Relaxed structures from a DFT study of the gas-phase ligand exchange MoO2Br2 + SiH3N(CH3)2 → MoO2(N(CH3)2)Br + SiH3Br

They can include metastable forms and fragments. Learned potentials proposed many of the starting structures.

The reactants' complex (2 Br, 2 C, 9 H, 1 Mo, 1 N, 2 O and 1 Si atoms, singlet), relaxed in ωB97X-D3(BJ):
18
pbc="F F F"
Mo -1.522 1.177 0.583
Br -3.628 2.365 0.856
Br -2.535 -0.047 -1.336
O -0.448 2.429 0.352
O -1.315 0.525 2.105
C -0.042 -1.61 0.383
H -0.237 -1.667 1.463
H -0.925 -1.966 -0.161
H 0.82 -2.253 0.139
N 0.242 -0.202 0.014
C 1.405 0.274 0.813
H 2.26 -0.408 0.684
H 1.693 1.282 0.489
H 1.126 0.313 1.875
Si 0.653 -0.071 -1.741
H 0.025 -1.166 -2.5
H 2.128 -0.252 -1.791
H 0.3 1.276 -2.226
